Relaxed point defects in Be2Sn2As3P (C2)

Each is one defect in a periodic cell, named by the atoms that it adds and removes. Nearby atoms may have rearranged, and its site needn't be the most stable one. Unless it was free, the lattice is the bulk crystal's, which may come from another functional.

Sb in place of one Sn atom (As18Be12P6SbSn11, charge -1), relaxed in r2SCAN:
48
Lattice="3.7785 -8.3423 4.9836 3.7785 8.3423 4.9836 -4.9164 0 9.9768" pbc="T T T"
Be 0.575 -0.005 1.902
As 1.41 -1.413 3.474
As 3.77 -3.927 4.974
As 3.745 1.656 4.985
Sn 1.905 -5.646 5.635
Sn 1.944 5.475 5.609
Sn 1.881 -0.072 5.685
As -0.118 1.215 6.738
Be 4.355 -2.739 6.83
Be -1.924 -0.069 6.931
Be 4.345 2.745 6.897
P 2.514 -7.303 7.419
P 2.554 -1.731 7.477
P 2.541 3.836 7.482
Be 0.756 -2.804 8.076
Be 0.749 2.746 8.125
As 5.312 -4.065 8.324
As 5.173 1.317 8.448
As -1.049 -1.467 8.456
As -1.045 4.115 8.462
Sn 3.182 -0.111 9.336
Sn 3.173 5.499 9.308
Sb 3.301 -5.671 9.359
As 1.315 -3.9 9.989
As 1.345 1.628 10.015
As 1.299 7.214 9.974
Sn -0.506 -5.659 10.635
Sn -0.542 -0.081 10.622
Sn -0.554 5.481 10.644
As 3.704 -1.468 11.505
As -2.546 1.352 11.519
As 3.688 4.14 11.482
Be 1.893 -2.797 11.892
Be 1.913 2.789 11.881
P 0.075 -7.307 12.493
P 0.092 -1.697 12.475
P 0.116 3.849 12.477
Be 4.514 -0.004 13.042
Be -1.718 -2.788 13.061
Be -1.696 2.812 13.051
As 2.742 1.372 13.412
Sn 0.722 -5.649 14.314
Sn 0.734 -0.032 14.293
Sn 0.753 5.438 14.351
As -1.102 7.182 14.981
As 1.223 -1.409 16.465
As 1.245 4.081 16.521
Be 2.057 -0.028 18.072

Sb in place of one Sn atom (As18Be12P6SbSn11, atomic moments summing to 0.5 μB), relaxed in r2SCAN:
48
Lattice="3.7785 -8.3423 4.9836 3.7785 8.3423 4.9836 -4.9164 0 9.9768" pbc="T T T"
Be 0.588 -0.015 1.884
As 1.479 4.206 3.409
As 1.415 -1.426 3.458
As 3.772 1.65 4.98
Sn 1.908 -5.64 5.612
Sn 1.916 -0.078 5.637
Sn 1.924 5.489 5.633
As -0.082 1.289 6.608
Be 4.351 -2.76 6.849
Be -1.901 -0.026 6.896
Be 4.351 2.772 6.88
P 2.528 -7.313 7.403
P 2.549 -1.71 7.47
P 2.549 3.855 7.479
Be 0.742 -2.783 8.059
Be 0.751 2.78 8.097
As 5.18 1.34 8.433
As -1.053 -1.444 8.451
As -1.047 4.128 8.453
Sb 3.212 -5.642 9.321
Sn 3.189 -0.085 9.318
Sn 3.189 5.497 9.313
As 1.277 -3.875 9.993
As 1.33 1.63 9.982
As 1.312 7.207 9.968
Sn -0.546 -5.643 10.627
Sn -0.546 -0.076 10.62
Sn -0.55 5.484 10.625
As 3.69 -1.442 11.489
As -2.545 1.347 11.5
As 3.69 4.132 11.481
Be 1.895 -2.78 11.892
Be 1.904 2.777 11.867
P 0.088 -7.274 12.472
P 0.09 -1.698 12.466
P 0.103 3.858 12.463
Be 4.512 -0.009 13.049
Be -1.713 -2.786 13.057
Be -1.699 2.781 13.052
As 2.735 1.357 13.422
Sn 0.73 -5.641 14.311
Sn 0.727 -0.059 14.299
Sn 0.733 5.469 14.319
As -1.138 -3.924 14.95
As -1.128 7.192 14.955
As 1.232 -1.42 16.467
As 1.235 4.121 16.486
Be 2.06 -0.008 18.05

Sb in place of one Sn atom (As36Be24P12SbSn23, charge +1), relaxed in r2SCAN:
96
Lattice="1.3203 8.3423 9.972 -1.3203 8.3423 -9.972 -12.4733 5.5615 0.0095" pbc="T T T"
Be -6.983 11.12 -8.079
Be -13.199 13.902 -8.061
P -2.552 9.435 -7.486
P -8.79 12.204 -7.48
Be -4.366 8.339 -6.862
Be -10.592 11.114 -6.878
As -6.155 9.692 -6.513
As -12.391 12.464 -6.505
Sn -1.912 5.478 -5.632
Sn -8.152 8.263 -5.63
Sb -1.908 11.049 -5.63
Sn -8.145 13.825 -5.637
As -3.782 7.189 -4.986
As -10.017 9.978 -4.982
As -3.802 12.758 -4.983
As -10.013 15.542 -4.974
Sn -5.681 11.02 -4.33
Sn -11.861 13.81 -4.347
As -1.409 4.131 -3.465
As -7.649 6.912 -3.461
As -1.404 9.677 -3.456
As -7.648 12.483 -3.46
Be -3.224 8.328 -3.095
Be -9.437 11.117 -3.088
Be -3.185 13.901 -3.07
Be -9.437 16.68 -3.074
P -5.013 9.426 -2.483
P -11.245 12.206 -2.485
P -5.01 14.978 -2.504
P -11.242 17.776 -2.479
Be -0.577 5.557 -1.904
Be -6.82 8.335 -1.891
Be -0.576 11.142 -1.893
Be -6.815 13.9 -1.889
As -2.36 6.923 -1.527
As -8.608 9.696 -1.52
As -2.375 12.471 -1.514
As -8.613 15.248 -1.511
Sn -4.373 5.5 -0.661
Sn -10.599 8.264 -0.65
Sn -4.372 11.049 -0.636
Sn -10.608 13.82 -0.633
Sn -4.367 16.602 -0.649
Sn -10.603 19.401 -0.625
As -6.242 7.2 0.006
As -12.468 9.979 0
As -0.009 9.968 -0.014
As -6.236 12.767 0.008
As -0.014 15.551 0.007
As -6.237 18.315 0
Sn -1.882 2.732 0.621
Sn -8.106 5.484 0.647
Sn -1.885 8.271 0.647
Sn -8.101 11.046 0.649
Sn -1.868 13.828 0.652
Sn -8.11 16.61 0.654
As -3.874 4.14 1.512
As -10.101 6.913 1.521
As -3.876 9.693 1.533
As -10.096 12.46 1.542
As -3.856 15.262 1.524
As -10.107 18.032 1.53
Be -5.665 8.331 1.907
Be -11.915 11.129 1.888
Be -5.656 13.905 1.907
Be -11.901 16.679 1.896
P -1.231 6.654 2.49
P -7.477 9.426 2.502
P -1.232 12.204 2.491
P -7.468 14.988 2.495
Be -3.031 5.562 3.065
Be -9.269 8.315 3.095
Be -3.037 11.119 3.096
Be -9.273 13.902 3.096
As -4.824 6.904 3.477
As -11.06 9.713 3.473
As -4.829 12.473 3.467
As -11.067 15.255 3.463
Sn -0.589 8.276 4.336
Sn -6.822 11.044 4.344
As -2.459 9.981 4.993
As -8.69 12.759 4.986
Sn -4.331 8.271 5.636
Sn -4.336 13.827 5.635
Sn -10.568 16.611 5.635
Sn -10.56 11.071 5.671
As -0.094 6.921 6.508
As -6.327 9.692 6.517
Be -1.882 11.123 6.888
Be -8.121 13.9 6.89
P -3.691 12.209 7.481
P -9.928 14.989 7.48
Be 0.745 8.342 8.077
Be -5.495 11.119 8.082
As -1.052 9.686 8.448
As -7.29 12.473 8.454

Sb in place of one Sn atom (As18Be12P6SbSn11, charge +1), loosely relaxed in HSE06:
48
Lattice="3.7785 -8.3423 4.9836 3.7785 8.3423 4.9836 -4.9164 0 9.9768" pbc="T T T"
Be 0.59 0.001 1.906
As 1.405 -1.442 3.455
As 1.398 4.137 3.47
As 3.775 7.206 4.985
Sn 1.912 -5.615 5.614
Sn 1.945 -0.094 5.61
Sn 1.924 5.495 5.661
As -0.078 1.341 6.496
Be 4.334 -2.781 6.865
Be -1.891 -0.011 6.872
Be 4.366 2.778 6.877
P 2.553 -7.246 7.48
P 2.545 -1.695 7.475
P 2.557 3.857 7.474
Be 0.748 -2.786 8.052
Be 0.744 2.801 8.071
As 5.188 1.346 8.444
As -1.039 -1.431 8.452
As -1.05 4.132 8.455
Sb 3.182 -5.637 9.322
Sn 3.183 -0.072 9.318
Sn 3.183 5.482 9.319
As 1.322 -3.933 9.969
As 1.314 1.64 9.957
As 1.321 7.195 9.97
Sn -0.556 -5.668 10.627
Sn -0.535 -0.08 10.623
Sn -0.544 5.482 10.622
As 3.707 -1.413 11.49
As -2.541 1.345 11.488
As 3.685 4.126 11.489
Be 1.927 -2.78 11.881
Be 1.884 2.777 11.865
P 0.099 -1.717 12.45
P 0.092 -7.273 12.47
P 0.076 3.865 12.47
Be -1.709 -2.786 13.057
Be 4.514 0.008 13.082
Be -1.717 2.757 13.064
As 2.717 1.345 13.432
Sn 0.728 -5.641 14.304
Sn 0.726 -0.104 14.306
Sn 0.728 5.491 14.304
As -1.131 -3.92 14.95
As -1.125 1.635 14.958
As 1.233 -1.445 16.487
As 1.244 4.136 16.469
Be 2.058 -0.006 18.05

Sb in place of one Sn atom (As18Be12P6SbSn11, atomic moments summing to 0.5 μB), relaxed in HSE06:
48
Lattice="3.7785 -8.3423 4.9836 3.7785 8.3423 4.9836 -4.9164 0 9.9768" pbc="T T T"
Be 0.589 -0.01 1.887
As 1.457 4.192 3.42
As 1.409 -1.426 3.462
As 3.773 1.649 4.982
Sn 1.91 -5.641 5.616
Sn 1.915 -0.076 5.636
Sn 1.921 5.488 5.637
As -0.086 1.305 6.584
Be 4.35 -2.765 6.854
Be -1.897 -0.018 6.892
Be 4.353 2.774 6.881
P 2.532 -7.307 7.413
P 2.548 -1.707 7.47
P 2.549 3.858 7.478
Be 0.744 -2.787 8.066
Be 0.747 2.781 8.091
As -1.048 -1.438 8.448
As 5.178 1.34 8.436
As -1.05 4.128 8.455
Sb 3.206 -5.648 9.316
Sn 3.188 -0.088 9.319
Sn 3.188 5.49 9.316
As 1.293 -3.888 9.992
As 1.328 1.63 9.977
As 1.317 7.205 9.967
Sn -0.544 -5.648 10.625
Sn -0.544 -0.08 10.619
Sn -0.545 5.484 10.625
As 3.693 -1.439 11.491
As -2.542 1.348 11.499
As 3.694 4.129 11.482
Be 1.898 -2.78 11.887
Be 1.903 2.779 11.863
P 0.087 -7.27 12.471
P 0.092 -1.698 12.465
P 0.099 3.858 12.462
Be -1.715 -2.783 13.059
Be 4.514 -0.004 13.051
Be -1.707 2.785 13.058
As 2.731 1.358 13.422
Sn 0.731 -5.643 14.311
Sn 0.73 -0.062 14.3
Sn 0.736 5.473 14.312
As -1.138 -3.927 14.95
As -1.128 7.195 14.96
As 1.234 -1.427 16.469
As 1.236 4.123 16.482
Be 2.059 -0.007 18.05

Sb in place of one Sn atom (As18Be12P6SbSn11, charge -1), relaxed in HSE06:
48
Lattice="3.7785 -8.3423 4.9836 3.7785 8.3423 4.9836 -4.9164 0 9.9768" pbc="T T T"
Be 0.575 0 1.905
As 1.404 -1.412 3.481
As 3.742 1.654 4.986
Sn 1.909 -5.65 5.636
Sn 1.933 5.473 5.605
Sn 1.874 -0.068 5.684
As -0.12 1.229 6.724
Be 4.355 -2.74 6.834
Be -1.918 -0.058 6.928
Be 4.344 2.749 6.896
P 2.516 -7.298 7.426
P 2.551 -1.727 7.476
P 2.539 3.843 7.477
Be 0.756 -2.808 8.085
Be 0.746 2.748 8.122
As 5.3 -4.074 8.327
As 5.17 1.321 8.45
As -1.046 -1.463 8.455
As -1.05 4.115 8.462
Sn 3.188 -0.115 9.337
Sn 3.177 5.49 9.309
Sb 3.307 -5.684 9.357
As 1.329 -3.918 9.989
As 1.344 1.625 10.012
As 1.303 7.209 9.974
Sn -0.508 -5.662 10.631
Sn -0.547 -0.082 10.621
Sn -0.553 5.473 10.642
As 3.706 -1.467 11.508
As -2.542 1.352 11.52
As 3.694 4.137 11.481
Be 1.894 -2.797 11.885
Be 1.915 2.79 11.878
P 0.074 -7.298 12.492
P 0.092 -1.694 12.473
P 0.117 3.851 12.48
Be 4.514 0.001 13.045
Be -1.72 -2.783 13.064
Be -1.7 2.817 13.054
As 2.737 1.372 13.413
Sn 0.728 -5.655 14.318
Sn 0.733 -0.036 14.295
Sn 0.758 5.443 14.35
As -1.143 -3.931 14.95
As -1.104 7.184 14.986
As 1.228 -1.413 16.463
As 1.246 4.083 16.517
Be 2.054 -0.026 18.073

Se in place of one P atom (As18Be12P5SeSn12, charge -1), loosely relaxed in r2SCAN:
48
Lattice="3.7785 -8.3423 4.9836 3.7785 8.3423 4.9836 -4.9164 0 9.9768" pbc="T T T"
Be 0.714 -0.138 1.793
As 1.421 -1.416 3.497
As 1.392 4.141 3.47
As 3.763 1.69 4.965
Sn 1.868 -5.589 5.481
Sn 1.898 5.452 5.611
Sn 1.881 -0.004 5.668
As -0.073 -4.195 6.546
As -0.09 1.439 6.515
Be 4.34 2.799 6.848
Se 2.409 -7.686 6.908
Be 4.368 -2.776 6.905
Be -1.848 0.047 6.892
P 2.55 -1.694 7.461
P 2.551 3.867 7.493
Be 0.748 -2.739 8.137
Be 0.757 2.781 8.097
As -1.057 -1.414 8.437
As 5.157 1.332 8.352
As -1.053 4.13 8.478
Sn 3.02 -5.639 9.212
Sn 3.192 -0.102 9.323
Sn 3.184 5.503 9.329
As 1.347 1.618 9.982
As 1.326 7.232 9.971
As 1.29 -3.793 10.066
Sn -0.511 -5.56 10.633
Sn -0.536 -0.084 10.629
Sn -0.528 5.487 10.632
As 3.615 -1.525 11.48
As -2.541 1.341 11.521
Be 1.822 -2.787 11.946
Be 1.932 2.743 11.856
P 0.116 3.806 12.419
P 0.093 -7.244 12.451
P 0.072 -1.657 12.519
Be 4.425 -0.12 13.031
Be -1.718 -2.762 13.074
Be -1.737 2.821 13.055
As 2.776 1.369 13.448
Sn 0.732 -5.654 14.321
Sn 0.73 -0.015 14.332
Sn 0.748 5.43 14.257
As -1.096 7.127 14.898
As -1.113 -3.908 14.967
As 1.241 -1.427 16.473
As 1.229 4.148 16.486
Be 2.077 0.001 18.036

Se in place of one P atom (As36Be24P11SeSn24, charge +1), relaxed in r2SCAN:
96
Lattice="1.3203 8.3423 9.972 -1.3203 8.3423 -9.972 -12.4733 5.5615 0.0095" pbc="T T T"
Be -6.988 11.121 -8.075
Be -13.129 13.847 -8.104
Se -2.55 9.479 -7.479
P -8.787 12.215 -7.472
Be -10.586 11.118 -6.876
Be -4.441 8.286 -6.841
As -6.163 9.705 -6.499
As -12.382 12.466 -6.489
Sn -1.912 5.482 -5.634
Sn -8.157 8.268 -5.627
Sn -8.141 13.835 -5.629
Sn -1.858 11.173 -5.495
As -3.779 7.191 -4.973
As -10.015 9.986 -4.977
As -3.819 12.786 -4.975
As -10.008 15.55 -4.975
Sn -5.665 11.041 -4.32
Sn -11.869 13.835 -4.334
As -1.405 4.137 -3.464
As -7.643 6.922 -3.458
As -7.649 12.485 -3.455
As -1.402 9.674 -3.438
Be -3.213 8.338 -3.08
Be -9.437 11.125 -3.082
Be -3.202 13.914 -3.075
Be -9.435 16.69 -3.077
P -5.009 9.433 -2.481
P -11.241 12.217 -2.488
P -5.012 14.997 -2.489
P -11.244 17.777 -2.487
Be -0.574 5.571 -1.907
Be -6.817 8.347 -1.892
Be -0.574 11.131 -1.887
Be -6.815 13.908 -1.889
As -2.366 6.919 -1.518
As -8.604 9.703 -1.517
As -2.373 12.478 -1.52
As -8.607 15.261 -1.515
Sn -4.385 5.517 -0.662
Sn -10.589 8.262 -0.657
Sn -4.369 11.057 -0.637
Sn -10.602 13.837 -0.639
Sn -4.386 16.616 -0.64
Sn -10.591 19.387 -0.638
As -6.249 7.215 0.01
As -12.436 10.005 0.002
As -6.239 12.768 0.004
As -12.472 15.547 0.01
As -6.247 18.33 0.003
As -12.471 21.096 -0.001
Sn -1.923 2.83 0.509
Sn -8.102 5.486 0.65
Sn -1.872 8.282 0.647
Sn -1.865 13.825 0.648
Sn -8.106 11.057 0.653
Sn -8.112 16.614 0.655
As -3.889 4.158 1.532
As -10.091 6.927 1.524
As -3.868 9.7 1.528
As -10.099 12.482 1.529
As -3.868 15.25 1.514
As -10.103 18.04 1.533
Be -5.66 8.349 1.905
Be -11.898 11.145 1.912
Be -5.663 13.9 1.903
Be -11.894 16.685 1.907
P -1.229 6.665 2.493
P -7.468 9.435 2.497
P -1.229 12.207 2.493
P -7.464 14.995 2.496
Be -3.032 5.582 3.088
Be -9.262 8.34 3.102
Be -3.035 11.123 3.093
Be -9.27 13.909 3.095
As -4.831 6.92 3.468
As -11.043 9.718 3.465
As -4.827 12.476 3.464
As -11.063 15.26 3.469
Sn -0.587 8.281 4.339
Sn -6.82 11.052 4.342
As -2.46 9.986 4.989
As -8.68 12.775 4.988
Sn -4.329 8.276 5.636
Sn -4.34 13.827 5.633
Sn -10.565 16.619 5.634
Sn -10.545 11.08 5.657
As -0.091 6.921 6.506
As -6.324 9.701 6.513
Be -1.882 11.13 6.878
Be -8.112 13.909 6.889
P -3.687 12.215 7.481
P -9.923 14.994 7.476
Be 0.757 8.338 8.069
Be -5.494 11.128 8.077
As -1.056 9.671 8.427
As -7.286 12.48 8.453

Se in place of one P atom (As18Be12P5SeSn12, charge -1), relaxed in HSE06:
48
Lattice="3.7785 -8.3423 4.9836 3.7785 8.3423 4.9836 -4.9164 0 9.9768" pbc="T T T"
Be 0.709 -0.124 1.795
As 1.418 -1.415 3.499
As 1.389 4.146 3.481
As 3.763 1.686 4.969
Sn 1.861 -5.585 5.488
Sn 1.902 5.466 5.616
Sn 1.871 -0.001 5.663
As -0.095 1.452 6.508
As -0.075 -4.199 6.552
Se 2.39 -7.703 6.877
Be 4.369 -2.775 6.909
Be -1.846 0.054 6.89
Be 4.339 2.8 6.852
P 2.548 -1.688 7.457
P 2.547 3.872 7.491
Be 0.751 -2.74 8.143
Be 0.753 2.78 8.099
As -1.055 -1.411 8.434
As 5.155 1.333 8.36
As -1.057 4.132 8.474
Sn 3.004 -5.661 9.179
Sn 3.196 -0.106 9.323
Sn 3.195 5.489 9.333
As 1.348 1.615 9.981
As 1.333 7.22 9.976
As 1.305 -3.796 10.07
Sn -0.509 -5.564 10.628
Sn -0.536 -0.085 10.625
Sn -0.529 5.488 10.631
As 3.617 -1.518 11.482
As -2.53 1.345 11.52
Be 1.821 -2.776 11.943
Be 1.929 2.741 11.856
P 0.092 -7.242 12.447
P 0.116 3.812 12.416
P 0.066 -1.653 12.521
Be 4.426 -0.117 13.037
Be -1.723 -2.766 13.08
Be -1.737 2.827 13.064
As 2.77 1.37 13.454
Sn 0.738 -5.662 14.32
Sn 0.73 -0.019 14.336
Sn 0.76 5.423 14.253
As -1.08 7.131 14.903
As -1.109 -3.918 14.971
As 1.244 -1.427 16.476
As 1.231 4.142 16.482
Be 2.076 0.002 18.041

Te in place of one As atom (As35Be24P12Sn24Te, charge +1), relaxed in r2SCAN:
96
Lattice="1.3203 8.3423 9.972 -1.3203 8.3423 -9.972 -12.4733 5.5615 0.0095" pbc="T T T"
Be -6.987 11.105 -8.062
Be -13.213 13.877 -8.074
P -8.785 12.19 -7.458
P -2.54 9.387 -7.435
Be -4.364 8.314 -6.863
Be -10.595 11.111 -6.873
As -6.143 9.686 -6.501
As -12.384 12.467 -6.502
Sn -1.92 5.487 -5.657
Sn -8.137 8.26 -5.63
Sn -1.916 11.059 -5.615
Sn -8.143 13.826 -5.625
As -3.785 7.184 -4.973
As -10.006 9.973 -4.984
As -3.789 12.759 -4.976
As -10.009 15.548 -4.987
Sn -11.888 13.852 -4.356
Sn -5.658 11.045 -4.334
As -1.418 4.126 -3.495
As -7.644 6.909 -3.459
As -1.407 9.695 -3.46
As -7.651 12.469 -3.456
Be -3.205 8.349 -3.096
Be -9.444 11.119 -3.096
Be -3.202 13.895 -3.084
Be -9.436 16.679 -3.081
P -5.005 9.429 -2.493
P -11.238 12.236 -2.514
P -5.021 14.969 -2.505
P -11.24 17.763 -2.478
Be -0.615 5.652 -2.047
Be -6.798 8.332 -1.897
Be -0.577 11.122 -1.896
Be -6.822 13.89 -1.89
As -2.39 6.934 -1.523
As -8.576 9.712 -1.529
As -2.372 12.47 -1.524
As -8.606 15.253 -1.516
Sn -4.372 5.483 -0.662
Sn -10.424 8.106 -0.699
Sn -4.401 16.573 -0.654
Sn -4.366 11.047 -0.645
Sn -10.607 13.843 -0.645
Sn -10.598 19.381 -0.633
Te 0 4.365 0.001
As -6.235 7.191 0.005
As -0.001 9.987 0.001
As -6.236 12.758 0.005
As 0 15.523 0.001
As -6.239 18.314 0.006
Sn -1.876 13.821 0.642
Sn -2.052 2.544 0.708
Sn -8.079 5.452 0.661
Sn -1.868 8.282 0.651
Sn -8.096 11.048 0.667
Sn -8.11 16.607 0.657
As -3.897 4.154 1.539
As -3.868 9.693 1.526
As -10.081 12.497 1.531
As -3.866 15.248 1.524
As -10.103 18.031 1.534
As -10.083 6.881 1.551
Be -5.653 8.332 1.898
Be -5.659 13.896 1.903
Be -11.895 16.682 1.908
Be -11.857 11.216 2.057
P -1.237 6.675 2.521
P -7.456 9.421 2.495
P -1.235 12.2 2.484
P -7.461 14.988 2.499
Be -3.03 5.561 3.108
Be -9.261 8.345 3.093
Be -3.037 11.116 3.093
Be -9.261 13.91 3.106
As -4.828 6.907 3.464
As -11.056 9.689 3.503
As -4.828 12.469 3.465
As -11.064 15.253 3.469
Sn -6.816 11.04 4.344
Sn -0.587 8.29 4.364
As -2.467 9.984 4.997
As -8.687 12.748 4.985
Sn -4.334 8.264 5.634
Sn -4.336 13.819 5.635
Sn -10.559 16.618 5.623
Sn -10.554 11.052 5.666
As -0.091 6.908 6.512
As -6.325 9.689 6.513
Be -1.89 11.122 6.89
Be -8.104 13.879 6.874
P -9.933 14.948 7.444
P -3.697 12.2 7.482
Be 0.742 8.316 8.086
Be -5.497 11.109 8.084
As -1.071 9.656 8.431
As -7.287 12.465 8.457

Te in place of one As atom (As35Be24P12Sn24Te, atomic moments summing to 0.4 μB), loosely relaxed in r2SCAN:
96
Lattice="1.3203 8.3423 9.972 -1.3203 8.3423 -9.972 -12.4733 5.5615 0.0095" pbc="T T T"
Be -6.985 11.099 -8.06
Be -13.211 13.868 -8.069
P -8.784 12.177 -7.457
P -2.539 9.363 -7.427
Be -4.366 8.305 -6.861
Be -10.593 11.103 -6.873
As -6.138 9.682 -6.503
As -12.375 12.46 -6.506
Sn -1.919 5.482 -5.654
Sn -8.137 8.255 -5.627
Sn -1.917 11.051 -5.617
Sn -8.145 13.822 -5.624
As -3.785 7.188 -4.972
As -10.006 9.976 -4.982
As -3.786 12.764 -4.977
As -10.006 15.556 -4.986
Sn -11.884 13.849 -4.357
Sn -5.655 11.042 -4.334
As -1.422 4.121 -3.485
As -7.646 6.903 -3.453
As -1.412 9.69 -3.455
As -7.656 12.464 -3.451
Be -3.205 8.345 -3.094
Be -9.442 11.111 -3.093
Be -3.202 13.887 -3.081
Be -9.434 16.672 -3.077
P -5.005 9.417 -2.495
P -11.237 12.221 -2.514
P -5.019 14.955 -2.503
P -11.239 17.749 -2.476
Be -0.614 5.652 -2.05
Be -6.797 8.326 -1.897
Be -0.577 11.116 -1.895
Be -6.821 13.883 -1.889
As -2.387 6.932 -1.526
As -8.571 9.704 -1.534
As -2.367 12.465 -1.524
As -8.599 15.246 -1.518
Sn -4.372 5.473 -0.658
Sn -10.439 8.101 -0.699
Sn -4.398 16.57 -0.653
Sn -4.368 11.041 -0.645
Sn -10.609 13.838 -0.645
Sn -10.6 19.377 -0.633
Te -0.001 4.401 0.003
As -6.233 7.195 0.004
As 0 9.992 0.003
As -6.237 12.76 0.008
As 0.001 15.529 0.003
As -6.238 18.318 0.009
Sn -1.873 13.817 0.646
Sn -2.037 2.538 0.711
Sn -8.079 5.45 0.663
Sn -1.866 8.278 0.653
Sn -8.096 11.038 0.664
Sn -8.107 16.6 0.659
As -3.9 4.146 1.546
As -3.872 9.687 1.53
As -10.082 12.497 1.536
As -3.871 15.242 1.528
As -10.106 18.026 1.538
As -10.089 6.874 1.56
Be -5.65 8.324 1.899
Be -5.657 13.888 1.906
Be -11.894 16.676 1.912
Be -11.853 11.216 2.063
P -1.235 6.662 2.52
P -7.454 9.405 2.493
P -1.234 12.186 2.486
P -7.458 14.975 2.502
Be -3.029 5.555 3.106
Be -9.259 8.338 3.092
Be -3.037 11.11 3.093
Be -9.259 13.906 3.108
As -4.822 6.901 3.462
As -11.049 9.684 3.497
As -4.824 12.463 3.465
As -11.057 15.248 3.467
Sn -6.82 11.033 4.342
Sn -0.589 8.286 4.365
As -2.468 9.991 4.999
As -8.685 12.752 4.988
Sn -4.331 8.258 5.636
Sn -4.331 13.811 5.639
Sn -10.557 16.61 5.628
Sn -10.553 11.046 5.666
As -0.096 6.901 6.518
As -6.328 9.684 6.518
Be -1.889 11.114 6.894
Be -8.1 13.87 6.877
P -9.931 14.926 7.439
P -3.696 12.184 7.485
Be 0.743 8.307 8.084
Be -5.497 11.102 8.086
As -1.063 9.648 8.425
As -7.281 12.459 8.457

Ta in place of one Sn atom (As18Be12P6Sn11Ta, charge +1), loosely relaxed in r2SCAN:
48
Lattice="3.7785 -8.3423 4.9836 3.7785 8.3423 4.9836 -4.9164 0 9.9768" pbc="T T T"
Be 0.59 -0.024 1.894
As 1.406 -1.451 3.446
As 1.333 4.076 3.519
As 3.774 7.198 4.976
Sn 1.911 -5.609 5.628
Sn 1.932 -0.072 5.59
Sn 1.912 5.485 5.676
As -0.109 1.421 6.398
Be 4.336 -2.773 6.855
Be -1.896 -0.023 6.878
Be 4.388 2.776 6.885
P 2.534 -1.674 7.469
P 2.571 3.847 7.485
P 2.564 -7.201 7.552
Be 0.739 -2.777 8.041
Be 0.752 2.801 8.081
As -1.041 -1.43 8.447
As 5.202 1.339 8.457
As -1.047 4.138 8.455
Ta 3.162 -5.613 9.304
Sn 3.186 -0.057 9.314
Sn 3.182 5.486 9.322
As 1.385 -3.972 9.947
As 1.318 1.643 9.96
As 1.309 7.181 9.976
Sn -0.537 -5.676 10.623
Sn -0.533 -0.076 10.61
Sn -0.553 5.478 10.631
As -2.514 -4.198 11.48
As 3.694 -1.408 11.487
As -2.539 1.336 11.478
As 3.673 4.127 11.487
Be 1.915 -2.762 11.889
Be 1.879 2.767 11.873
P 0.093 -1.706 12.447
P 0.1 -7.281 12.479
P 0.077 3.865 12.479
Be -1.699 -2.789 13.053
Be 4.508 -0.006 13.087
Be -1.706 2.741 13.055
As 2.719 1.334 13.432
Sn 0.735 -5.637 14.308
Sn 0.725 -0.11 14.313
Sn 0.734 5.495 14.304
As -1.128 -3.917 14.95
As -1.118 1.637 14.96
As 1.231 -1.45 16.492
Be 2.062 -0.014 18.051

Ta in place of one Sn atom (As18Be12P6Sn11Ta, charge -1, atomic moments summing to 1.3 μB), relaxed in r2SCAN:
48
Lattice="3.7785 -8.3423 4.9836 3.7785 8.3423 4.9836 -4.9164 0 9.9768" pbc="T T T"
Be 0.578 -0.011 1.906
As 1.412 -1.433 3.464
As 1.343 4.066 3.466
As 3.766 1.637 4.975
As 3.784 7.209 4.991
Sn 1.87 -0.059 5.645
Sn 1.899 5.461 5.595
Sn 1.929 -5.674 5.662
As -0.131 1.419 6.441
Be 4.366 -2.796 6.878
Be -1.883 0.007 6.885
Be 4.348 2.776 6.875
P 2.556 -1.707 7.475
P 2.536 3.85 7.471
P 2.577 -7.235 7.562
Be 0.75 -2.784 8.084
Be 0.733 2.763 8.067
As -1.052 -1.435 8.425
As 5.184 1.348 8.437
As -1.055 4.135 8.441
Ta 3.168 -5.629 9.308
Sn 3.201 -0.088 9.323
Sn 3.198 5.47 9.314
As 1.4 -3.932 9.953
As 1.331 1.638 9.967
As 1.327 7.19 9.968
Sn -0.508 -5.61 10.603
Sn -0.546 -0.082 10.601
Sn -0.546 5.478 10.617
As 3.695 -1.435 11.497
As -2.533 1.349 11.495
As 3.706 4.126 11.489
Be 1.884 -2.766 11.861
Be 1.907 2.778 11.871
P 0.084 -7.263 12.46
P 0.088 -1.691 12.47
P 0.097 3.856 12.471
Be -1.716 -2.784 13.062
Be 4.535 -0.009 13.053
Be -1.715 2.786 13.063
As 2.744 1.348 13.433
Sn 0.734 -5.642 14.308
Sn 0.737 -0.067 14.318
Sn 0.734 5.486 14.316
As -1.138 -3.927 14.953
As 1.235 -1.438 16.481
As 1.231 4.126 16.481
Be 2.061 -0.004 18.051

Ta in place of one Sn atom (As18Be12P6Sn11Ta, charge -3), loosely relaxed in r2SCAN:
48
Lattice="3.7785 -8.3423 4.9836 3.7785 8.3423 4.9836 -4.9164 0 9.9768" pbc="T T T"
Be 0.576 -0.012 1.957
As 1.308 3.967 3.443
As 1.429 -1.456 3.458
As 3.79 7.274 5.013
Sn 1.922 5.437 5.578
Sn 1.988 -5.732 5.688
Sn 1.879 -0.082 5.681
As -0.134 1.455 6.477
Be 4.385 -2.821 6.891
Be -1.88 0.008 6.893
Be 4.317 2.771 6.855
P 2.586 -1.755 7.512
P 2.525 3.817 7.495
P 2.594 -7.291 7.74
Be 0.758 -2.787 8.067
Be 0.733 2.767 8.103
As -1.035 -1.432 8.414
As 5.172 1.352 8.382
As -1.046 4.145 8.445
Sn 3.214 -0.082 9.316
Sn 3.212 5.442 9.315
Ta 3.141 -5.631 9.358
As 1.396 -3.896 9.94
As 1.334 1.647 9.983
As 1.334 7.175 9.976
Sn -0.517 -5.593 10.61
Sn -0.535 -0.081 10.612
Sn -0.529 5.474 10.647
As 3.699 -1.44 11.513
As -2.538 1.352 11.498
As 3.714 4.107 11.506
Be 1.887 -2.758 11.866
Be 1.914 2.78 11.892
P 0.082 -7.282 12.466
P 0.093 -1.71 12.481
P 0.089 3.84 12.497
Be -1.709 -2.792 13.049
Be 4.532 -0.049 13.078
Be -1.711 2.752 13.053
As 2.755 1.332 13.424
Sn 0.722 -5.631 14.297
Sn 0.739 -0.073 14.34
Sn 0.715 5.515 14.327
As -1.125 -3.89 14.937
As -1.148 1.637 14.934
As 1.245 -1.46 16.527
As 1.189 4.135 16.498
Be 2.061 0.001 18.062
